Relaxed structures from a DFT study of Ti substituting for Si at the (011) twin boundary in C54 TiSi2

They can include metastable forms and reference structures, such as a clean host or a free molecule. Learned potentials proposed many of the starting structures, and made any amorphous part.

A slab (Si127Ti65, net moment 0.9 μB), relaxed in r2SCAN with the first 40 atoms held:
192
Lattice="9.5577 5.9227 0 -9.5577 5.9227 0 0 0 36.36" pbc="T T F"
Si 0.636 0.672 14.702
Si -5.349 3.63 14.705
Si -0.57 3.63 14.705
Si 4.209 3.63 14.705
Si -4.143 6.595 14.702
Si 0.636 6.595 14.702
Si 5.415 6.595 14.702
Si -0.57 9.553 14.705
Si -2.964 2.669 15.547
Si 1.815 2.669 15.547
Si -6.527 5.633 15.548
Si -1.748 5.633 15.548
Si 3.031 5.633 15.548
Si 7.81 5.633 15.548
Si -2.964 8.592 15.547
Si 1.815 8.592 15.547
Ti -0.604 1.732 16.701
Ti -4.108 4.691 16.7
Ti 0.671 4.692 16.7
Ti 5.45 4.691 16.7
Ti -5.383 7.656 16.701
Ti -0.604 7.655 16.701
Ti 4.175 7.655 16.701
Ti 0.671 10.614 16.7
Si -2.963 2.673 17.856
Si 1.816 2.673 17.856
Si -6.526 5.635 17.856
Si -1.747 5.635 17.856
Si 3.032 5.635 17.856
Si 7.811 5.635 17.856
Si -2.963 8.596 17.856
Si 1.816 8.596 17.856
Si 0.637 0.671 18.694
Si -5.348 3.632 18.695
Si -0.569 3.632 18.695
Si 4.21 3.632 18.695
Si -4.142 6.594 18.694
Si 0.637 6.594 18.694
Si 5.416 6.594 18.694
Si -0.569 9.555 18.695
Ti -1.216 9.089 6.096
Si -0.719 3.939 6.614
Si 4.135 3.921 6.574
Si 0.613 1.995 6.731
Si -3.886 8.044 6.673
Si 5.007 8.563 6.708
Si -0.593 11.363 6.814
Si 0.751 7.822 6.85
Si -5.438 5.062 6.951
Ti -6.531 7.418 7.668
Ti 1.721 10.218 7.696
Ti -1.807 1.542 7.758
Ti -3.01 4.287 7.845
Ti 1.78 4.27 7.765
Ti 6.567 4.429 7.768
Ti -1.706 7.177 7.819
Ti 3.089 7.185 7.773
Si -4.18 6.412 8.579
Si -0.633 9.367 8.626
Si 0.636 0.46 8.696
Si -5.412 3.36 8.798
Si 0.707 6.35 8.787
Si 5.478 6.458 8.771
Si -0.612 3.449 8.903
Si 4.192 3.441 8.872
Si 1.819 2.417 9.746
Si -6.549 5.396 9.667
Si 3.031 5.375 9.748
Si 7.81 5.425 9.737
Si 1.823 8.329 9.707
Si -2.983 2.441 9.803
Si -1.793 5.374 9.809
Si -2.97 8.341 9.753
Ti -0.553 1.502 10.718
Ti -4.173 4.466 10.733
Ti 5.429 4.48 10.73
Ti -5.339 7.403 10.675
Ti -0.577 7.431 10.697
Ti 4.208 7.414 10.742
Ti 0.62 10.365 10.655
Ti 0.645 4.456 10.752
Si -1.758 3.512 11.721
Si 3.029 3.506 11.69
Si -7.729 6.473 11.667
Si -2.974 6.504 11.68
Si 1.823 6.492 11.686
Si 6.618 6.501 11.689
Si -1.763 9.461 11.669
Si 3.004 9.46 11.671
Si 0.634 2.496 12.732
Si -5.347 5.476 12.723
Si -0.566 5.486 12.726
Si 4.219 5.472 12.729
Si -4.168 8.446 12.717
Si 0.614 8.448 12.706
Si 5.404 8.442 12.733
Si -0.542 11.395 12.708
Ti -1.737 1.585 13.679
Ti -2.972 4.554 13.678
Ti 1.812 4.551 13.668
Ti 6.593 4.554 13.671
Ti -6.525 7.509 13.675
Ti -1.751 7.519 13.665
Ti 3.033 7.517 13.668
Ti 1.809 10.47 13.673
Ti -1.745 1.597 19.732
Ti -2.967 4.556 19.73
Ti 1.813 4.557 19.727
Ti 6.592 4.555 19.728
Ti -6.524 7.518 19.73
Ti -1.744 7.518 19.73
Ti 3.034 7.518 19.727
Ti 1.812 10.478 19.727
Si 0.625 2.532 20.684
Si -5.337 5.488 20.679
Si -0.553 5.488 20.681
Si 4.224 5.491 20.683
Si 0.624 8.448 20.682
Si 5.399 8.449 20.682
Si -4.155 8.451 20.681
Si -0.555 11.412 20.681
Si -1.757 3.547 21.729
Si 3.024 3.545 21.723
Si -7.74 6.496 21.721
Si -2.955 6.496 21.721
Si 1.825 6.501 21.725
Si 6.601 6.505 21.728
Si -1.755 9.46 21.726
Si 3.022 9.46 21.724
Ti -0.566 1.499 22.671
Ti -4.152 4.457 22.671
Ti 0.623 4.468 22.687
Ti 5.411 4.466 22.68
Ti -5.345 7.418 22.671
Ti -0.562 7.417 22.683
Ti 4.218 7.418 22.685
Ti 0.629 10.374 22.679
Si -2.957 2.423 23.637
Si 1.813 2.428 23.628
Si -6.533 5.377 23.634
Si 3.023 5.38 23.638
Si 7.805 5.377 23.635
Si -2.952 8.342 23.639
Si 1.825 8.335 23.638
Si -1.769 5.388 23.651
Si 0.618 0.45 24.658
Si -5.332 3.424 24.676
Si -0.577 3.432 24.664
Si 4.239 3.428 24.671
Si -4.141 6.374 24.65
Si 0.621 6.386 24.694
Si 5.415 6.378 24.677
Si -0.553 9.344 24.686
Ti -1.764 1.421 25.643
Ti 6.616 4.331 25.644
Ti -6.523 7.338 25.598
Ti -1.741 7.313 25.646
Ti 3.039 7.324 25.633
Ti 1.823 10.283 25.648
Ti -2.943 4.378 25.703
Ti 1.825 4.356 25.655
Si 0.602 2.3 26.556
Si -5.349 5.319 26.589
Si 4.222 5.297 26.648
Si -4.124 8.215 26.583
Si 0.66 8.245 26.644
Si -0.602 11.211 26.611
Si 5.424 8.26 26.673
Si -0.568 5.32 26.762
Si 1.848 6.244 27.538
Si 6.557 6.243 27.52
Si -7.752 6.312 27.466
Si 3.123 3.312 27.557
Si -1.726 9.201 27.643
Si 3.054 9.251 27.643
Si -1.709 3.335 27.691
Si -2.958 6.332 27.658
Ti -0.664 1.234 28.537
Ti 0.829 4.088 28.528
Ti 5.458 4.153 28.535
Ti -4.225 4.341 28.592
Ti -5.382 7.22 28.571
Ti 4.192 7.18 28.64
Ti 0.667 10.266 28.571
Ti -0.465 7.224 28.694
Si -3.083 2.331 29.486
Si -2.825 7.961 29.493
Si -6.533 4.918 29.609
Si 1.879 8.333 29.567
Si -7.934 6.801 29.749
Si 6.795 5.998 29.847
Si 1.848 6.05 29.878
